Relaxed structures from a DFT study of Al(CH2CHCH2)Cl2 adsorbed on Al/Co-terminated CoAl(110)

They can include metastable forms and reference structures, such as a clean host or a free molecule. Learned potentials proposed many of the starting structures, and made any amorphous part.

A slab (Al33C3Cl2Co32H5), relaxed in rev-vdW-DF2 with the first 32 atoms held:
75
Lattice="9.8332 0 0 -3.2777 9.2708 0 0 0 22.5" pbc="T T F"
Al 0 0 6
Co 2.458 0 6
Al 4.917 0 6
Co 7.375 0 6
Co -0.819 2.318 6
Al 1.639 2.318 6
Co 4.097 2.318 6
Al 6.555 2.318 6
Al -1.639 4.635 6
Co 0.819 4.635 6
Al 3.278 4.635 6
Co 5.736 4.635 6
Co -2.458 6.953 6
Al 0 6.953 6
Co 2.458 6.953 6
Al 4.917 6.953 6
Co 0.819 1.159 8.007
Al 3.278 1.159 8.007
Co 5.736 1.159 8.007
Al 8.194 1.159 8.007
Al 0 3.477 8.007
Co 2.458 3.477 8.007
Al 4.917 3.477 8.007
Co 7.375 3.477 8.007
Co -0.819 5.794 8.007
Al 1.639 5.794 8.007
Co 4.097 5.794 8.007
Al 6.555 5.794 8.007
Al -1.639 8.112 8.007
Co 0.819 8.112 8.007
Al 3.278 8.112 8.007
Co 5.736 8.112 8.007
Co 2.46 0.002 9.993
Al 9.812 0.004 10.006
Co -0.822 2.325 9.982
Al 1.639 2.325 10.011
Co 4.091 2.318 10.006
Al 6.561 2.317 10.004
Al -1.637 4.643 10.042
Co 0.831 4.639 10.029
Al 3.287 4.623 10.038
Co 5.745 4.641 9.989
Co -2.453 6.94 10.001
Al -0.008 6.958 10.014
Co 2.439 6.956 10.016
Al 4.917 6.956 9.996
Al 1.64 9.258 10.041
Co 4.089 9.267 9.996
Co 0.803 1.179 11.903
Co 5.762 1.183 11.936
Co 7.369 3.447 11.945
Co 5.708 8.083 11.936
Al 3.314 1.113 12.048
Co 2.436 3.424 12.05
Co 4.128 5.795 11.954
Co -0.777 5.863 12.041
Al -1.728 8.169 12.019
Al 8.201 1.14 12.142
Al -0.045 3.489 12.066
Al 4.951 3.493 12.085
Al 1.7 5.793 12.078
Co 0.746 8.038 12.076
Al 3.268 8.105 12.121
Al 6.566 5.781 12.165
H -0.591 6.108 13.743
C 0.39 6.759 13.712
C 0.07 8.154 13.979
Al 3.284 5.14 14.094
H -0.982 8.38 14.229
Cl 2.508 2.94 14.347
C 1.478 6.072 14.538
H 0.743 8.712 14.639
H 1.002 5.311 15.181
H 1.927 6.839 15.195
Cl 4.57 5.373 15.792

A slab (Al33C3Cl2Co32H5), relaxed in rev-vdW-DF2 with the first 32 atoms held:
75
Lattice="9.8332 0 0 -3.2777 9.2708 0 0 0 22.5" pbc="T T F"
Al 0 0 6
Co 2.458 0 6
Al 4.917 0 6
Co 7.375 0 6
Co -0.819 2.318 6
Al 1.639 2.318 6
Co 4.097 2.318 6
Al 6.555 2.318 6
Al -1.639 4.635 6
Co 0.819 4.635 6
Al 3.278 4.635 6
Co 5.736 4.635 6
Co -2.458 6.953 6
Al 0 6.953 6
Co 2.458 6.953 6
Al 4.917 6.953 6
Co 0.819 1.159 8.007
Al 3.278 1.159 8.007
Co 5.736 1.159 8.007
Al 8.194 1.159 8.007
Al 0 3.477 8.007
Co 2.458 3.477 8.007
Al 4.917 3.477 8.007
Co 7.375 3.477 8.007
Co -0.819 5.794 8.007
Al 1.639 5.794 8.007
Co 4.097 5.794 8.007
Al 6.555 5.794 8.007
Al -1.639 8.112 8.007
Co 0.819 8.112 8.007
Al 3.278 8.112 8.007
Co 5.736 8.112 8.007
Co 2.452 0.005 9.997
Al 4.914 0.003 10.016
Co -0.813 2.314 9.993
Al 1.64 2.318 9.999
Co 4.093 2.324 9.998
Al 6.556 2.315 9.988
Al -1.638 4.634 10.009
Co 0.824 4.63 9.99
Co 5.715 4.642 9.999
Co 2.476 6.939 10.004
Al -0.001 6.954 9.985
Co 7.362 6.967 9.991
Co 4.117 9.257 10.002
Al 3.278 4.64 10.072
Al 4.915 6.95 10.062
Al 6.553 9.268 10.068
Co 5.777 1.204 11.92
Co 7.328 3.444 11.913
Co -0.806 5.852 11.911
Co 0.782 8.059 11.914
Co 0.867 1.236 11.969
Co 2.4 3.405 11.968
Al 6.621 5.754 12.026
Al 3.2 8.157 12.05
Al 3.345 1.112 12.133
Al 8.235 1.166 12.132
Al -0.074 3.528 12.123
Al 4.872 3.489 12.145
Al 1.631 5.755 12.115
Co 4.105 5.827 12.139
Co 5.711 8.08 12.102
Al -1.67 8.156 12.146
Al 1.614 2.283 14.033
C 4.449 7.072 14.022
C 5.725 7.773 14.107
C 4.293 5.649 14.161
H 3.564 7.678 14.289
H 5.166 5.103 14.541
H 6.545 7.162 14.509
H 3.359 5.298 14.61
H 5.689 8.747 14.606
Cl 3.103 1.282 15.25
Cl 0.214 3.312 15.318

A slab (Al33C3Cl2Co32H5), relaxed in rev-vdW-DF2 with the first 32 atoms held:
75
Lattice="9.8332 0 0 -3.2777 9.2708 0 0 0 22.5" pbc="T T F"
Al 0 0 6
Co 2.458 0 6
Al 4.917 0 6
Co 7.375 0 6
Co -0.819 2.318 6
Al 1.639 2.318 6
Co 4.097 2.318 6
Al 6.555 2.318 6
Al -1.639 4.635 6
Co 0.819 4.635 6
Al 3.278 4.635 6
Co 5.736 4.635 6
Co -2.458 6.953 6
Al 0 6.953 6
Co 2.458 6.953 6
Al 4.917 6.953 6
Co 0.819 1.159 8.007
Al 3.278 1.159 8.007
Co 5.736 1.159 8.007
Al 8.194 1.159 8.007
Al 0 3.477 8.007
Co 2.458 3.477 8.007
Al 4.917 3.477 8.007
Co 7.375 3.477 8.007
Co -0.819 5.794 8.007
Al 1.639 5.794 8.007
Co 4.097 5.794 8.007
Al 6.555 5.794 8.007
Al -1.639 8.112 8.007
Co 0.819 8.112 8.007
Al 3.278 8.112 8.007
Co 5.736 8.112 8.007
Al 0 -0.001 10.023
Co 2.449 0.014 9.998
Al 4.918 -0.001 9.996
Co 4.092 2.313 9.989
Al 6.544 2.326 10.05
Co 9.004 2.317 10.036
Co 0.821 4.634 9.988
Al 3.274 4.631 10.002
Co 5.741 4.63 10.004
Al 8.186 4.615 10.015
Co 2.467 6.949 9.997
Al 0.027 6.961 9.989
Al 4.916 6.966 10.049
Co 7.369 6.96 9.977
Co 4.11 9.267 10.01
Al 1.635 2.313 10.052
Co 5.693 1.103 11.934
Co 2.491 3.509 11.947
Co 4.071 5.745 11.937
Co -0.8 5.782 11.885
Co 0.856 8.131 11.924
Al 6.541 5.838 12.019
Al -1.546 8.035 12.017
Co 0.781 1.068 12.053
Al 3.254 1.164 12.135
Al 8.113 1.169 12.062
Al 4.92 3.447 12.111
Al 0.057 3.487 12.096
Co 7.412 3.507 12.083
Al 3.29 8.076 12.112
Co 5.82 8.17 12.107
Al 1.612 5.8 12.203
C 9.424 0.171 13.703
H 0.555 0.777 13.865
C 6.278 8.044 14.146
H 8.6 0.716 14.211
Al -1.245 5.872 14.194
Cl 7.306 3.902 14.429
H 5.362 7.627 14.578
C -2.319 7.506 14.807
H -1.51 8.266 14.81
Cl 0.388 5.574 15.577
H -2.554 7.297 15.867

A slab (Al33C3Cl2Co32H5), relaxed in rev-vdW-DF2 with the first 32 atoms held:
75
Lattice="9.8332 0 0 -3.2777 9.2708 0 0 0 22.5" pbc="T T F"
Al 0 0 6
Co 2.458 0 6
Al 4.917 0 6
Co 7.375 0 6
Co -0.819 2.318 6
Al 1.639 2.318 6
Co 4.097 2.318 6
Al 6.555 2.318 6
Al -1.639 4.635 6
Co 0.819 4.635 6
Al 3.278 4.635 6
Co 5.736 4.635 6
Co -2.458 6.953 6
Al 0 6.953 6
Co 2.458 6.953 6
Al 4.917 6.953 6
Co 0.819 1.159 8.007
Al 3.278 1.159 8.007
Co 5.736 1.159 8.007
Al 8.194 1.159 8.007
Al 0 3.477 8.007
Co 2.458 3.477 8.007
Al 4.917 3.477 8.007
Co 7.375 3.477 8.007
Co -0.819 5.794 8.007
Al 1.639 5.794 8.007
Co 4.097 5.794 8.007
Al 6.555 5.794 8.007
Al -1.639 8.112 8.007
Co 0.819 8.112 8.007
Al 3.278 8.112 8.007
Co 5.736 8.112 8.007
Co 7.37 0.009 9.988
Al 9.828 -0.001 9.985
Co -0.823 2.328 10.009
Al 1.655 2.316 10.037
Co 4.095 2.324 10.009
Al 6.564 2.32 10.033
Co 0.813 4.63 10.034
Al 3.274 4.632 10.023
Co 5.741 4.631 9.993
Al 8.19 4.642 10.016
Co 2.454 6.949 9.991
Co -2.448 6.955 9.999
Al 4.905 6.969 10.005
Co -0.82 9.26 9.985
Al 1.641 9.264 10.004
Al -0.006 6.945 10.054
Co 0.82 1.126 11.945
Co 5.719 1.135 11.933
Co 4.089 5.806 11.918
Co 0.851 8.13 11.949
Co 5.751 8.162 11.917
Co 7.401 3.552 12.031
Al 6.483 5.878 12.022
Al 3.268 1.12 12.086
Al 8.19 1.169 12.108
Al 0.034 3.433 12.082
Co 2.49 3.508 12.051
Al 4.962 3.464 12.075
Co -0.876 5.702 12.101
Al 1.619 5.826 12.084
Al -1.622 8.103 12.133
Al 3.302 8.116 12.143
H 7.467 3.798 13.709
C -1.318 4.353 13.706
C -1.518 5.762 14.013
Al 1.077 2.066 14.11
H 7.286 6.073 14.265
Cl 2.928 3.469 14.361
C -0.331 3.536 14.543
H -0.801 6.239 14.691
H -0.938 2.894 15.21
H 0.25 4.226 15.177
Cl 1.208 0.748 15.796

A slab (Al33C3Cl2Co32H5), relaxed in rev-vdW-DF2 with the first 32 atoms held:
75
Lattice="9.8332 0 0 -3.2777 9.2708 0 0 0 22.5" pbc="T T F"
Al 0 0 6
Co 2.458 0 6
Al 4.917 0 6
Co 7.375 0 6
Co -0.819 2.318 6
Al 1.639 2.318 6
Co 4.097 2.318 6
Al 6.555 2.318 6
Al -1.639 4.635 6
Co 0.819 4.635 6
Al 3.278 4.635 6
Co 5.736 4.635 6
Co -2.458 6.953 6
Al 0 6.953 6
Co 2.458 6.953 6
Al 4.917 6.953 6
Co 0.819 1.159 8.007
Al 3.278 1.159 8.007
Co 5.736 1.159 8.007
Al 8.194 1.159 8.007
Al 0 3.477 8.007
Co 2.458 3.477 8.007
Al 4.917 3.477 8.007
Co 7.375 3.477 8.007
Co -0.819 5.794 8.007
Al 1.639 5.794 8.007
Co 4.097 5.794 8.007
Al 6.555 5.794 8.007
Al -1.639 8.112 8.007
Co 0.819 8.112 8.007
Al 3.278 8.112 8.007
Co 5.736 8.112 8.007
Co 7.377 0.002 10.003
Co -0.821 2.328 9.991
Al 1.671 2.334 9.981
Co 4.107 2.314 9.996
Al 6.552 2.326 10.033
Co 0.796 4.643 10.015
Al 3.278 4.634 10.003
Co 5.741 4.63 10.007
Al 8.187 4.639 10.023
Co 2.454 6.944 9.992
Al 4.906 6.965 10.046
Co 7.37 6.959 10.027
Co -0.813 9.263 9.984
Al 1.635 9.263 10.001
Al 6.548 9.259 9.999
Al -0.003 6.94 10.065
Co 5.718 1.111 11.928
Co 0.874 1.169 11.851
Co 2.495 3.491 11.929
Co 4.063 5.747 11.945
Al 8.173 1.191 12.041
Co 7.41 3.531 12.036
Al 6.474 5.852 12.043
Co 0.864 8.136 11.953
Co 5.804 8.181 12.04
Al 0.075 3.414 12.073
Al 4.933 3.449 12.141
Co -0.877 5.667 12.13
Al 1.624 5.791 12.128
Al -1.568 8.102 12.094
Al 3.292 8.082 12.102
Al 3.27 1.157 12.176
H 7.498 3.716 13.731
C -1.288 4.26 13.74
Al 0.641 1.654 14.115
C -1.471 5.67 14.059
H 7.342 5.988 14.33
Cl 5.64 9.043 14.3
C -0.326 3.411 14.601
H -0.733 6.138 14.72
H 0.467 4.063 15.008
H -0.928 3.073 15.469
Cl 2.039 1.232 15.685

A slab (Al33C3Cl2Co32H5), relaxed in rev-vdW-DF2 with the first 32 atoms held:
75
Lattice="9.8332 0 0 -3.2777 9.2708 0 0 0 22.5" pbc="T T F"
Al 0 0 6
Co 2.458 0 6
Al 4.917 0 6
Co 7.375 0 6
Co -0.819 2.318 6
Al 1.639 2.318 6
Co 4.097 2.318 6
Al 6.555 2.318 6
Al -1.639 4.635 6
Co 0.819 4.635 6
Al 3.278 4.635 6
Co 5.736 4.635 6
Co -2.458 6.953 6
Al 0 6.953 6
Co 2.458 6.953 6
Al 4.917 6.953 6
Co 0.819 1.159 8.007
Al 3.278 1.159 8.007
Co 5.736 1.159 8.007
Al 8.194 1.159 8.007
Al 0 3.477 8.007
Co 2.458 3.477 8.007
Al 4.917 3.477 8.007
Co 7.375 3.477 8.007
Co -0.819 5.794 8.007
Al 1.639 5.794 8.007
Co 4.097 5.794 8.007
Al 6.555 5.794 8.007
Al -1.639 8.112 8.007
Co 0.819 8.112 8.007
Al 3.278 8.112 8.007
Co 5.736 8.112 8.007
Co 2.448 0.005 9.999
Al 4.906 0.007 10.003
Co -0.811 2.314 9.989
Al 1.636 2.316 10.009
Co 4.091 2.327 9.989
Al 6.558 2.313 10
Al -1.627 4.631 9.996
Co 0.832 4.639 9.996
Al 3.287 4.649 10.046
Co 5.723 4.641 9.998
Co 2.473 6.94 10.016
Al -0.003 6.958 10.007
Co 7.353 6.969 10
Co 4.113 9.248 10.002
Al 6.55 9.27 10.042
Al 4.912 6.944 10.077
Co 0.826 1.187 11.944
Co 5.734 1.159 11.912
Co 2.464 3.487 11.947
Co 7.392 3.475 11.917
Co -0.833 5.795 11.909
Co 0.803 8.138 11.927
Al 6.598 5.744 12.033
Al 8.177 1.191 12.069
Al 4.946 3.44 12.094
Al 1.591 5.827 12.135
Al -1.642 8.103 12.113
Co 5.724 8.116 12.117
Al 3.233 8.151 12.073
Al 3.28 1.187 12.172
Al 0.02 3.498 12.162
Co 4.111 5.794 12.204
Al 3.032 4.349 14.049
C 4.944 7.669 14.029
C 6.268 8.213 14.102
C 4.673 6.221 14.18
H 4.124 8.329 14.355
H 5.57 5.666 14.498
H 7.057 7.545 14.474
H 6.377 9.237 14.474
H 3.923 6.105 14.99
Cl 1.425 5.382 15.126
Cl 4.242 3.18 15.397
